Relaxed structures from a DFT study of Ni(tmeda)Cl adsorbed on Al/Ni-terminated NiAl(110)

They can include metastable forms and reference structures, such as a clean host or a free molecule. Learned potentials proposed many of the starting structures, and made any amorphous part.

A slab (Al56C6ClH16N2Ni57), relaxed in rev-vdW-DF2 with the first 56 atoms held:
138
Lattice="14.112 0 0 -4.704 11.6418 0 0 0 25" pbc="T T F"
Ni 0 0 6
Ni 7.056 0 6
Al 4.704 0.832 6
Al 11.76 0.832 6
Ni 2.352 1.663 6
Ni 9.408 1.663 6
Al 0 2.495 6
Al 7.056 2.495 6
Ni 4.704 3.326 6
Ni 11.76 3.326 6
Al 2.352 4.158 6
Al 9.408 4.158 6
Ni 0 4.989 6
Ni 7.056 4.989 6
Al -2.352 5.821 6
Al 4.704 5.821 6
Ni 2.352 6.652 6
Ni 9.408 6.652 6
Al 0 7.484 6
Al 7.056 7.484 6
Ni -2.352 8.316 6
Ni 4.704 8.316 6
Al 2.352 9.147 6
Al 9.408 9.147 6
Ni 0 9.979 6
Ni 7.056 9.979 6
Al -2.352 10.81 6
Al 4.704 10.81 6
Ni 3.528 0 8.037
Ni 10.584 0 8.037
Al 1.176 0.832 8.037
Al 8.232 0.832 8.037
Ni 5.88 1.663 8.037
Ni 12.936 1.663 8.037
Al 3.528 2.495 8.037
Al 10.584 2.495 8.037
Ni 1.176 3.326 8.037
Ni 8.232 3.326 8.037
Al -1.176 4.158 8.037
Al 5.88 4.158 8.037
Ni 3.528 4.989 8.037
Ni 10.584 4.989 8.037
Al 1.176 5.821 8.037
Al 8.232 5.821 8.037
Ni -1.176 6.652 8.037
Ni 5.88 6.652 8.037
Al 3.528 7.484 8.037
Al 10.584 7.484 8.037
Ni 1.176 8.316 8.037
Ni 8.232 8.316 8.037
Al -1.176 9.147 8.037
Al 5.88 9.147 8.037
Ni -3.528 9.979 8.037
Ni 3.528 9.979 8.037
Al 1.176 10.81 8.037
Al 8.232 10.81 8.037
Al 11.746 0.818 10.047
Ni 2.351 1.666 10.041
Ni 9.412 1.666 10.033
Ni 4.711 3.332 10.037
Ni 11.758 3.313 10.032
Ni 7.06 4.987 10.044
Ni 9.408 6.644 10.047
Ni 2.362 6.658 10.023
Ni -2.354 8.304 10.036
Ni 4.703 8.318 10.037
Ni 7.053 9.973 10.041
Ni 9.398 11.636 10.029
Al 4.7 0.832 10.091
Al 0.014 2.503 10.12
Al 7.064 2.498 10.057
Al 2.346 4.15 10.122
Al 9.41 4.155 10.069
Ni 0.02 4.97 10.095
Al -2.346 5.813 10.069
Al 4.72 5.831 10.052
Al 0.003 7.492 10.063
Al 7.058 7.482 10.07
Al 9.4 9.135 10.06
Al 2.345 9.153 10.064
Ni 0.006 10.019 10.09
Al -2.35 10.805 10.082
Al 4.7 10.809 10.061
Ni 2.335 11.635 10.058
Ni 12.854 1.619 11.967
Ni 5.935 1.654 11.985
Ni 8.236 3.327 11.994
Ni 10.569 4.982 11.998
Ni 3.598 5.059 11.973
Ni -1.16 6.641 11.989
Ni 5.887 6.661 11.997
Ni 8.227 8.3 12
Ni 1.189 8.36 11.988
Ni -3.562 9.913 11.986
Ni 3.508 9.983 11.981
Ni 5.873 11.631 11.988
Ni 3.509 0.036 12.055
Al 1.104 0.749 12.097
Al 8.251 0.834 12.135
Al 3.632 2.535 12.137
Al -1.184 9.142 12.139
Al 10.565 2.491 12.213
Ni 1.191 3.327 12.193
Al -1.221 4.15 12.155
Al 5.91 4.165 12.207
Al 8.231 5.818 12.202
Al 1.206 5.879 12.15
Al 3.533 7.511 12.199
Al 10.591 7.457 12.2
Al 5.869 9.147 12.191
Al 8.207 10.781 12.196
Al 1.167 10.821 12.533
Ni 2.273 1.711 13.837
Cl 1.08 3.473 14.538
H -1.352 10.606 14.555
H 3.391 10.711 14.71
H 4.984 1.029 14.781
N 1.276 10.825 14.812
H 7.435 0.724 14.875
H 1.942 8.831 14.93
H -3.655 10.845 14.945
H 0.183 9.003 15.024
C 2.618 11.321 15.198
C 1.133 9.45 15.342
C 4.98 0.117 15.404
N 2.527 0.597 15.549
C -1.134 11.187 15.466
H 0.419 0.672 15.75
C -3.482 11.565 15.757
H -1.241 10.516 16.343
H 2.736 11.266 16.295
H 5.325 0.387 16.42
H 1.196 9.454 16.446
H 3.685 2.099 16.517
C 2.786 1.498 16.697
H -3.484 11.031 16.727
H 1.936 2.179 16.812
H 2.914 0.908 17.625
